Relaxed surfaces of Mg (P63/mmc)

Miller indices refer to the conventional cell with roughly a = 3.2 Å, c = 5.1 Å. A slab's termination, or an adsorbate's site, needn't be the most stable one. Unless it was free, the lattice is the bulk crystal's, which may come from another functional.

A (10-11) slab (Mg12), relaxed in r2SCAN+rVV10:
12
Lattice="3.1752 0 0 1.5876 5.836 0 0 0 26.8514" pbc="T T F"
Mg 3.175 2.524 7.121
Mg 1.587 5.2 7.479
Mg 1.587 1.213 9.525
Mg 3.174 3.917 9.965
Mg 1.586 5.78 11.988
Mg 1.588 2.644 12.415
Mg 3.175 4.499 14.436
Mg 3.177 1.363 14.864
Mg 1.589 3.225 16.886
Mg 1.589 0.094 17.327
Mg 3.175 1.943 19.372
Mg 1.587 4.618 19.73

A (10-10) slab (Mg12), relaxed in r2SCAN+rVV10:
12
Lattice="3.1752 0 0 0 5.1475 0 0 0 28.9857" pbc="T T F"
Mg 1.588 3.861 7.266
Mg 0 1.287 8.015
Mg 0 3.861 9.981
Mg 1.588 1.287 10.793
Mg 1.588 3.861 12.699
Mg 0 1.287 13.544
Mg 0 3.861 15.442
Mg 1.588 1.287 16.286
Mg 1.588 3.861 18.193
Mg 0 1.287 19.005
Mg 0 3.861 20.971
Mg 1.588 1.287 21.72

A (0001) slab (Mg6), relaxed in r2SCAN+rVV10:
6
Lattice="3.1752 0 0 -1.5876 2.7498 0 0 0 27.1889" pbc="T T F"
Mg 0 1.833 7.148
Mg 1.588 0.917 9.756
Mg 0 1.833 12.314
Mg 1.588 0.917 14.875
Mg 0 1.833 17.433
Mg 1.588 0.917 20.041

A (30-32) slab (Mg30), relaxed in r2SCAN+rVV10:
30
Lattice="3.1752 0 0 0 16.3927 0 0 0 26.4088" pbc="T T F"
Mg 0 2.97 7.188
Mg 1.588 5.624 7.287
Mg 1.588 13.657 8.007
Mg 0 16.327 8.013
Mg 0 7.864 8.782
Mg 1.588 10.601 8.825
Mg 1.588 2.06 9.753
Mg 0 4.773 9.856
Mg 0 12.711 10.571
Mg 1.588 15.425 10.653
Mg 1.588 6.964 11.42
Mg 0 9.678 11.442
Mg 0 1.164 12.364
Mg 1.588 3.877 12.42
Mg 1.588 11.805 13.166
Mg 0 14.522 13.243
Mg 0 6.058 13.989
Mg 1.588 8.771 14.045
Mg 1.588 0.256 14.967
Mg 0 2.971 14.988
Mg 0 10.902 15.756
Mg 1.588 13.616 15.837
Mg 1.588 5.162 16.552
Mg 0 7.875 16.656
Mg 1.588 2.071 17.627
Mg 0 15.727 17.584
Mg 1.588 10.001 18.396
Mg 0 12.67 18.401
Mg 0 4.31 19.122
Mg 1.588 6.964 19.221

A (30-31) slab (Mg30), relaxed in r2SCAN+rVV10:
30
Lattice="3.1752 0 0 1.5876 15.6855 0 0 0 27.405" pbc="T T F"
Mg 1.588 1.041 7.331
Mg 1.588 14.11 7.639
Mg 1.588 6.15 8.225
Mg 3.175 3.466 8.489
Mg 1.588 11.263 8.941
Mg 3.175 8.59 9.32
Mg 3.175 0.61 10.01
Mg 3.175 13.612 10.315
Mg 3.175 5.67 10.87
Mg 1.588 3.003 11.205
Mg 3.175 10.754 11.666
Mg 1.588 8.084 12.047
Mg 1.588 0.113 12.681
Mg 1.588 13.12 13.024
Mg 1.588 5.203 13.534
Mg 3.175 2.523 13.87
Mg 1.588 10.291 14.381
Mg 3.175 7.612 14.724
Mg 1.588 15.327 15.358
Mg 3.175 12.656 15.739
Mg 3.175 4.722 16.2
Mg 1.588 2.055 16.535
Mg 3.175 9.799 17.09
Mg 1.588 7.116 17.395
Mg 3.175 14.821 18.085
Mg 1.588 12.148 18.464
Mg 1.588 4.259 18.916
Mg 3.175 1.575 19.18
Mg 1.588 9.3 19.766
Mg 3.175 6.684 20.074

A (30-32) slab (Mg60), relaxed in r2SCAN+rVV10:
60
Lattice="3.1752 0 0 0 32.7854 0 0 0 27.2723" pbc="T T F"
Mg 0 2.962 7.156
Mg 1.588 5.619 7.262
Mg 1.588 13.621 8.03
Mg 1.588 30.021 8.017
Mg 0 32.704 7.995
Mg 0 16.265 8.156
Mg 0 7.846 8.788
Mg 1.588 10.574 8.843
Mg 0 24.293 8.86
Mg 1.588 26.968 8.855
Mg 1.588 2.059 9.716
Mg 1.588 18.488 9.685
Mg 0 21.227 9.706
Mg 0 4.772 9.83
Mg 0 12.696 10.582
Mg 0 29.092 10.596
Mg 1.588 31.811 10.631
Mg 1.588 15.407 10.728
Mg 1.588 6.938 11.435
Mg 1.588 23.358 11.422
Mg 0 9.649 11.457
Mg 0 26.073 11.498
Mg 0 1.18 12.317
Mg 0 17.569 12.334
Mg 1.588 20.296 12.332
Mg 1.588 3.887 12.388
Mg 1.588 11.788 13.175
Mg 1.588 28.198 13.216
Mg 0 30.918 13.236
Mg 0 14.502 13.281
Mg 0 6.031 14.036
Mg 0 22.446 13.992
Mg 1.588 8.75 14.056
Mg 1.588 25.161 14.097
Mg 1.588 0.276 14.884
Mg 1.588 16.653 14.94
Mg 0 19.379 14.938
Mg 0 2.983 14.956
Mg 0 10.876 15.774
Mg 0 27.299 15.815
Mg 1.588 30.011 15.837
Mg 1.588 13.59 15.85
Mg 1.588 21.542 16.545
Mg 1.588 5.137 16.641
Mg 0 7.857 16.676
Mg 0 24.252 16.69
Mg 0 32.177 17.442
Mg 1.588 2.104 17.556
Mg 0 15.722 17.566
Mg 1.588 18.461 17.588
Mg 1.588 9.98 18.417
Mg 0 12.656 18.412
Mg 1.588 26.375 18.429
Mg 0 29.103 18.484
Mg 0 20.684 19.116
Mg 1.588 23.328 19.242
Mg 0 4.244 19.277
Mg 1.588 6.928 19.255
Mg 1.588 31.329 20.01
Mg 0 1.201 20.116

A (20-21) slab (Mg24), relaxed in r2SCAN+rVV10:
24
Lattice="3.1752 0 0 1.5876 10.656 0 0 0 29.1532" pbc="T T F"
Mg 1.588 0.917 7.263
Mg 1.588 8.933 7.375
Mg 1.588 5.98 8.449
Mg 3.175 3.254 8.637
Mg 3.175 0.271 9.899
Mg 3.175 8.223 10.009
Mg 3.175 5.253 11.132
Mg 1.588 2.548 11.341
Mg 3.175 10.221 12.521
Mg 1.588 7.51 12.679
Mg 1.588 4.558 13.804
Mg 3.175 1.843 13.998
Mg 1.588 9.529 15.155
Mg 3.175 6.813 15.349
Mg 3.175 3.861 16.474
Mg 1.588 1.151 16.633
Mg 3.175 8.824 17.812
Mg 1.588 6.118 18.021
Mg 1.588 3.148 19.144
Mg 3.175 0.444 19.255
Mg 1.588 8.118 20.516
Mg 3.175 5.391 20.704
Mg 3.175 2.439 21.778
Mg 3.175 10.454 21.89

A (31-40) slab (Mg30), relaxed in r2SCAN+rVV10:
30
Lattice="5.1475 0 0 0 11.4484 0 0 0 25.5057" pbc="T T F"
Mg 1.287 9.65 7.308
Mg 3.861 7.967 7.734
Mg 1.287 1.274 8.036
Mg 3.861 11.018 8.363
Mg 1.287 4.355 8.736
Mg 3.861 2.634 9.111
Mg 1.287 7.418 9.436
Mg 3.861 5.686 9.883
Mg 1.287 10.524 10.279
Mg 3.861 8.784 10.71
Mg 1.287 2.173 11.041
Mg 3.861 0.443 11.438
Mg 1.287 5.281 11.769
Mg 3.861 3.542 12.185
Mg 1.287 8.355 12.541
Mg 3.861 6.616 12.965
Mg 1.287 11.429 13.32
Mg 3.861 9.69 13.737
Mg 1.287 3.08 14.067
Mg 3.861 1.349 14.464
Mg 1.287 6.187 14.795
Mg 3.861 4.447 15.227
Mg 1.287 9.285 15.622
Mg 3.861 7.554 16.07
Mg 1.287 0.889 16.394
Mg 3.861 10.616 16.769
Mg 1.287 3.953 17.143
Mg 3.861 2.249 17.47
Mg 1.287 7.004 17.771
Mg 3.861 5.321 18.198

A (20-23) slab (Mg28), relaxed in r2SCAN+rVV10:
28
Lattice="3.1752 0 0 1.5876 13.1925 0 0 0 29.1624" pbc="T T F"
Mg 3.182 1.968 7.197
Mg 1.594 4.498 8.026
Mg 1.59 7.629 8.242
Mg 3.179 10.168 9.076
Mg 1.592 0.165 9.207
Mg 3.179 2.743 10.222
Mg 3.179 5.905 10.373
Mg 1.591 8.473 11.29
Mg 1.591 11.639 11.383
Mg 1.59 1.013 12.336
Mg 1.589 4.173 12.535
Mg 3.177 6.743 13.438
Mg 3.176 9.924 13.584
Mg 1.588 12.489 14.484
Mg 3.175 2.437 14.679
Mg 1.587 5.002 15.579
Mg 1.586 8.184 15.725
Mg 3.173 10.754 16.627
Mg 1.585 0.721 16.827
Mg 3.172 3.288 17.779
Mg 3.172 6.454 17.873
Mg 1.584 9.021 18.789
Mg 1.584 12.184 18.941
Mg 1.583 1.569 19.955
Mg 1.584 4.759 20.087
Mg 3.173 7.298 20.921
Mg 3.169 10.429 21.136
Mg 1.581 12.958 21.965

A (21-33) slab (Mg30), relaxed in r2SCAN+rVV10:
30
Lattice="6.0481 0 0 -0.8335 8.3594 0 0 0 26.9137" pbc="T T F"
Mg 1.676 8.043 7.239
Mg 4.712 7.246 7.365
Mg 1.618 2.542 8.028
Mg 4.63 1.715 8.147
Mg 0.76 5.498 8.813
Mg 3.774 4.64 8.945
Mg 0.801 0.125 9.879
Mg 2.986 7.552 10.003
Mg -0.064 3.048 10.675
Mg 2.989 2.123 10.852
Mg 5.173 5.948 11.543
Mg 2.137 5.041 11.696
Mg 5.163 0.538 12.525
Mg 1.303 7.975 12.684
Mg 4.323 3.458 13.39
Mg 1.319 2.532 13.524
Mg 3.505 6.375 14.229
Mg 0.478 5.452 14.389
Mg 3.505 0.949 15.218
Mg 0.469 0.042 15.37
Mg 2.653 3.867 16.061
Mg 5.705 2.942 16.239
Mg 1.822 6.797 16.91
Mg 4.841 5.865 17.034
Mg 1.868 1.35 17.969
Mg 4.882 0.492 18.1
Mg 1.012 4.275 18.766
Mg 4.023 3.448 18.886
Mg 0.096 7.103 19.549
Mg 3.132 6.306 19.675

A (11-22) slab (Mg48), relaxed in r2SCAN+rVV10:
48
Lattice="6.0481 0 0 0 10.9993 0 0 0 30.5347" pbc="T T F"
Mg 5.51 9.201 7.271
Mg 2.485 10.047 7.271
Mg 4.617 0.913 8.46
Mg 1.606 1.77 8.481
Mg 4.63 6.48 8.481
Mg 1.593 7.336 8.46
Mg 3.768 3.685 9.703
Mg 0.744 4.564 9.703
Mg 3.8 9.155 9.926
Mg 0.776 10.093 9.926
Mg 2.982 0.917 11.198
Mg 5.974 1.849 11.165
Mg 2.95 6.401 11.165
Mg 6.006 7.333 11.198
Mg 2.126 3.67 12.486
Mg 5.15 4.579 12.486
Mg 2.128 9.154 12.615
Mg 5.152 10.095 12.615
Mg 1.315 0.917 13.906
Mg 4.323 1.844 13.909
Mg 1.299 6.406 13.909
Mg 4.339 7.332 13.906
Mg 0.481 3.667 15.215
Mg 3.505 4.582 15.215
Mg 0.469 9.167 15.319
Mg 3.494 10.082 15.319
Mg 5.7 0.906 16.625
Mg 2.66 1.833 16.629
Mg 5.684 6.417 16.629
Mg 2.676 7.343 16.625
Mg 4.87 3.655 17.919
Mg 1.846 4.595 17.919
Mg 4.873 9.17 18.049
Mg 1.849 10.079 18.049
Mg 0.993 1.833 19.336
Mg 4.017 6.416 19.336
Mg 4.049 0.901 19.369
Mg 1.025 7.348 19.369
Mg 3.199 3.656 20.608
Mg 0.175 4.594 20.608
Mg 3.231 9.185 20.832
Mg 0.207 10.064 20.832
Mg 2.369 0.98 22.054
Mg 5.406 1.837 22.074
Mg 2.382 6.413 22.074
Mg 5.393 7.269 22.054
Mg 1.489 3.702 23.264
Mg 4.513 4.548 23.264
